Relaxed structures from a DFT study of C on N's site in Si2N2O (Cmc21)

They can include metastable forms, forms that only their symmetry keeps from distorting, and reference structures, such as a clean host or a free molecule. Many lattices were held, and may come from another functional. Learned potentials proposed many of the starting structures, and made any amorphous part.

A supercell with the defect (1 C, 31 N, 16 O and 32 Si atoms, charge -1), relaxed in r2SCAN:
80
Lattice="8.8847 5.501 0 4.4423 -8.2515 4.8559 4.4423 2.7505 -9.7118" pbc="T T T"
Si 7.311 -0.819 -7.289
Si 6.004 1.934 -7.254
Si 11.758 1.915 -7.29
Si 10.459 4.677 -7.289
O 8.891 4.348 -6.988
O 4.477 1.601 -6.841
N 6.985 0.701 -6.542
N 10.831 0.673 -6.528
N 11.384 3.422 -6.534
N 6.389 3.452 -6.523
N 15.251 3.455 -6.54
N 10.854 6.162 -6.51
Si 6.014 -1.917 -4.859
Si 11.771 -1.932 -4.856
Si 7.325 0.834 -4.861
Si 10.468 0.823 -4.853
Si 16.242 0.835 -4.867
Si 11.757 3.581 -4.862
Si 10.461 6.32 -4.859
Si 6.012 3.586 -4.849
O 8.916 -4.153 -4.673
O 13.328 -1.604 -4.634
O 8.898 1.162 -4.599
O 13.325 3.926 -4.613
N 6.393 -3.41 -4.112
N 11.423 -3.444 -4.096
N 6.948 -0.674 -4.11
N 10.826 -0.691 -4.104
C 15.979 -0.726 -4.142
N 6.386 2.065 -4.116
N 11.399 2.065 -4.103
N 10.822 4.809 -4.096
Si 6.03 -3.602 -2.445
Si 11.771 -3.572 -2.42
Si 7.306 -0.834 -2.432
Si 10.454 -0.829 -2.43
Si 16.241 -0.839 -2.43
Si 6.005 1.921 -2.442
Si 11.764 1.924 -2.426
Si 10.445 4.667 -2.425
O 8.882 -1.161 -2.181
O 4.437 1.559 -2.199
O 13.332 1.589 -2.18
O 8.878 4.325 -2.199
N 6.95 -4.817 -1.651
N 6.373 -2.074 -1.679
N 11.39 -2.058 -1.673
N 1.948 0.667 -1.668
N 6.937 0.677 -1.684
N 10.816 0.69 -1.682
N 6.345 3.427 -1.713
N 11.38 3.431 -1.669
Si 7.311 -4.678 0.006
Si 2.844 -1.906 0.008
Si 5.999 -1.933 -0.006
Si 11.757 -1.919 0.005
Si 7.285 0.819 -0.003
Si 10.437 0.836 -0.008
Si 1.558 0.855 0.003
Si 6.045 3.588 -0.002
O 13.33 -1.59 0.248
O 8.863 1.154 0.241
O 8.883 -4.341 0.276
O 4.424 -1.588 0.252
N 6.945 -0.705 0.747
N 10.818 -0.67 0.739
N 6.317 2.014 0.736
N 6.936 -6.189 0.762
N 6.371 -3.439 0.759
N 11.384 -3.427 0.756
N 1.893 -0.673 0.766
N 11.368 2.076 0.752
Si 7.31 -6.344 2.428
Si 6.012 -3.59 2.431
Si 11.743 -3.572 2.446
Si 10.463 -0.817 2.419
O 4.438 -3.919 2.67
O 8.889 -1.158 2.668
N 11.421 -2.027 3.142
N 6.935 -4.833 3.184

A supercell with the defect (1 C, 31 N, 16 O and 32 Si atoms, charge -1), relaxed in HSE06:
80
Lattice="8.8847 5.501 0 4.4423 -8.2515 4.8559 4.4423 2.7505 -9.7118" pbc="T T T"
Si 7.309 -0.817 -7.288
Si 6.007 1.936 -7.252
Si 11.755 1.917 -7.289
Si 10.462 4.68 -7.287
O 8.891 4.367 -7
O 4.478 1.62 -6.851
N 6.975 0.697 -6.537
N 10.842 0.669 -6.523
N 6.402 3.448 -6.517
N 11.372 3.418 -6.529
N 15.262 3.452 -6.536
N 10.866 6.159 -6.503
Si 6.016 -1.918 -4.858
Si 11.768 -1.934 -4.855
Si 7.324 0.832 -4.86
Si 10.47 0.821 -4.852
Si 16.239 0.835 -4.866
Si 11.754 3.579 -4.86
Si 10.463 6.318 -4.856
Si 6.014 3.583 -4.847
O 8.916 -4.17 -4.685
O 13.327 -1.626 -4.646
O 8.898 1.143 -4.608
O 13.325 3.907 -4.624
N 6.405 -3.405 -4.108
N 11.409 -3.44 -4.09
N 6.936 -0.67 -4.105
N 10.839 -0.687 -4.099
C 15.964 -0.72 -4.136
N 6.398 2.068 -4.112
N 11.387 2.069 -4.099
N 10.833 4.812 -4.09
Si 6.032 -3.6 -2.444
Si 11.769 -3.569 -2.418
Si 7.303 -0.832 -2.432
Si 10.457 -0.826 -2.429
Si 16.238 -0.836 -2.426
Si 6.007 1.922 -2.442
Si 11.762 1.926 -2.426
Si 10.447 4.669 -2.423
O 8.881 -1.143 -2.193
O 4.436 1.578 -2.212
O 13.332 1.607 -2.193
O 8.878 4.346 -2.207
N 6.384 -2.077 -1.675
N 11.378 -2.062 -1.667
N 1.962 0.663 -1.662
N 6.924 0.672 -1.679
N 10.828 0.687 -1.678
N 6.357 3.422 -1.709
N 11.369 3.427 -1.664
N 6.938 -4.82 -1.645
Si 7.31 -4.68 0.009
Si 2.842 -1.909 0.01
Si 6.001 -1.936 -0.005
Si 11.755 -1.922 0.007
Si 7.284 0.816 -0.002
Si 10.44 0.834 -0.007
Si 1.56 0.853 0.004
Si 6.046 3.585 -0.002
O 4.424 -1.607 0.243
O 13.33 -1.609 0.239
O 8.864 1.134 0.229
O 8.883 -4.359 0.267
N 10.83 -0.666 0.743
N 6.331 2.018 0.742
N 6.923 -6.185 0.767
N 6.384 -3.435 0.764
N 11.373 -3.423 0.762
N 1.903 -0.67 0.77
N 6.932 -0.702 0.752
N 11.357 2.079 0.756
Si 7.307 -6.341 2.43
Si 6.014 -3.588 2.432
Si 11.74 -3.57 2.449
Si 10.465 -0.815 2.419
O 4.438 -3.901 2.657
O 8.888 -1.139 2.654
N 11.408 -2.03 3.147
N 6.922 -4.837 3.189

A supercell with the defect (1 C, 31 N, 16 O and 32 Si atoms, charge -1), relaxed in PBEsol:
80
Lattice="8.8847 5.501 0 4.4423 -8.2515 4.8559 4.4423 2.7505 -9.7118" pbc="T T T"
Si 7.317 -0.825 -7.292
Si 5.998 1.928 -7.255
Si 11.763 1.909 -7.294
Si 10.454 4.672 -7.293
O 8.892 4.313 -6.963
O 4.478 1.567 -6.81
N 7.006 0.705 -6.552
N 15.233 3.459 -6.55
N 10.814 0.676 -6.537
N 11.403 3.425 -6.545
N 6.371 3.456 -6.532
N 10.837 6.167 -6.521
Si 6.009 -1.912 -4.862
Si 11.78 -1.925 -4.857
Si 7.331 0.839 -4.864
Si 10.464 0.829 -4.856
Si 16.252 0.841 -4.87
Si 6.006 3.591 -4.851
Si 11.761 3.588 -4.866
Si 10.454 6.326 -4.862
O 8.916 -4.106 -4.654
O 13.332 -1.559 -4.605
O 8.898 1.197 -4.577
O 13.325 3.962 -4.593
C 16.019 -0.736 -4.158
N 6.374 -3.418 -4.123
N 11.445 -3.448 -4.105
N 6.967 -0.679 -4.119
N 10.81 -0.694 -4.113
N 6.369 2.061 -4.125
N 11.416 2.064 -4.113
N 10.804 4.807 -4.106
Si 6.025 -3.61 -2.449
Si 11.777 -3.577 -2.422
Si 7.31 -0.841 -2.436
Si 10.45 -0.834 -2.432
Si 16.251 -0.845 -2.434
Si 5.998 1.913 -2.446
Si 11.768 1.92 -2.429
Si 10.437 4.661 -2.429
O 8.882 -1.198 -2.161
O 4.436 1.516 -2.18
O 13.331 1.552 -2.161
O 8.876 4.283 -2.182
N 6.967 -4.817 -1.662
N 6.354 -2.073 -1.69
N 11.407 -2.055 -1.681
N 1.927 0.67 -1.675
N 6.954 0.679 -1.693
N 10.796 0.695 -1.692
N 6.32 3.43 -1.722
N 11.397 3.435 -1.677
Si 7.315 -4.674 0.003
Si 2.846 -1.898 0.006
Si 5.993 -1.928 -0.009
Si 11.759 -1.914 0.004
Si 7.288 0.825 -0.007
Si 10.43 0.844 -0.011
Si 1.551 0.863 0.002
Si 6.044 3.595 -0.004
O 8.881 -4.307 0.297
O 4.424 -1.552 0.273
O 13.328 -1.554 0.269
O 8.861 1.192 0.262
N 6.353 -3.442 0.75
N 6.962 -0.709 0.737
N 10.798 -0.672 0.729
N 6.294 2.011 0.725
N 11.385 2.075 0.743
N 6.951 -6.191 0.754
N 11.399 -3.429 0.751
N 1.872 -0.674 0.759
Si 7.314 -6.351 2.427
Si 6.009 -3.596 2.429
Si 11.746 -3.579 2.447
Si 10.459 -0.822 2.416
O 4.439 -3.957 2.69
O 8.89 -1.196 2.687
N 11.441 -2.022 3.134
N 6.956 -4.83 3.176

A supercell with the defect (1 C, 31 N, 16 O and 32 Si atoms, charge -1), relaxed in RPBE:
80
Lattice="8.8847 5.501 0 4.4423 -8.2515 4.8559 4.4423 2.7505 -9.7118" pbc="T T T"
Si 7.322 -0.833 -7.292
Si 5.992 1.918 -7.257
Si 11.77 1.899 -7.294
Si 10.446 4.662 -7.294
O 8.89 4.259 -6.948
O 4.479 1.514 -6.805
N 7.031 0.71 -6.56
N 11.429 3.43 -6.554
N 15.207 3.464 -6.558
N 10.788 0.68 -6.545
N 6.342 3.461 -6.541
N 10.81 6.172 -6.532
Si 6.004 -1.903 -4.862
Si 11.787 -1.915 -4.857
Si 7.338 0.849 -4.865
Si 10.458 0.838 -4.857
Si 16.258 0.846 -4.87
Si 5.999 3.601 -4.852
Si 11.769 3.597 -4.867
Si 10.448 6.335 -4.865
O 8.916 -4.068 -4.634
O 13.331 -1.503 -4.584
O 8.899 1.25 -4.561
O 13.326 4.012 -4.575
C 16.044 -0.743 -4.169
N 11.47 -3.452 -4.115
N 6.349 -3.423 -4.132
N 6.993 -0.683 -4.127
N 10.782 -0.698 -4.121
N 6.344 2.058 -4.133
N 11.443 2.059 -4.122
N 10.779 4.803 -4.116
Si 6.02 -3.619 -2.45
Si 11.782 -3.587 -2.423
Si 16.256 -0.856 -2.44
Si 7.316 -0.848 -2.435
Si 10.444 -0.843 -2.433
Si 5.991 1.906 -2.446
Si 11.775 1.91 -2.43
Si 10.431 4.651 -2.431
O 4.435 1.467 -2.165
O 8.875 4.23 -2.169
O 8.882 -1.247 -2.142
O 13.332 1.501 -2.144
N 6.993 -4.813 -1.672
N 6.33 -2.068 -1.698
N 11.433 -2.051 -1.69
N 1.9 0.674 -1.684
N 6.979 0.685 -1.701
N 10.772 0.699 -1.7
N 6.292 3.437 -1.729
N 11.423 3.44 -1.687
Si 7.32 -4.665 0.001
Si 2.854 -1.889 0.005
Si 5.988 -1.919 -0.01
Si 11.764 -1.905 0.003
Si 7.294 0.836 -0.006
Si 1.545 0.871 0.002
Si 10.424 0.853 -0.012
Si 6.038 3.607 -0.003
O 8.88 -4.258 0.312
O 4.426 -1.501 0.288
O 13.328 -1.503 0.284
O 8.861 1.243 0.28
N 6.975 -6.195 0.746
N 6.328 -3.446 0.741
N 11.423 -3.433 0.742
N 6.988 -0.712 0.729
N 10.772 -0.676 0.721
N 6.268 2.008 0.717
N 11.41 2.071 0.734
N 1.853 -0.677 0.751
Si 7.319 -6.36 2.426
Si 6.002 -3.606 2.427
Si 11.751 -3.587 2.447
Si 10.453 -0.831 2.416
O 4.438 -4.007 2.705
O 8.891 -1.247 2.705
N 11.467 -2.018 3.125
N 6.982 -4.826 3.168
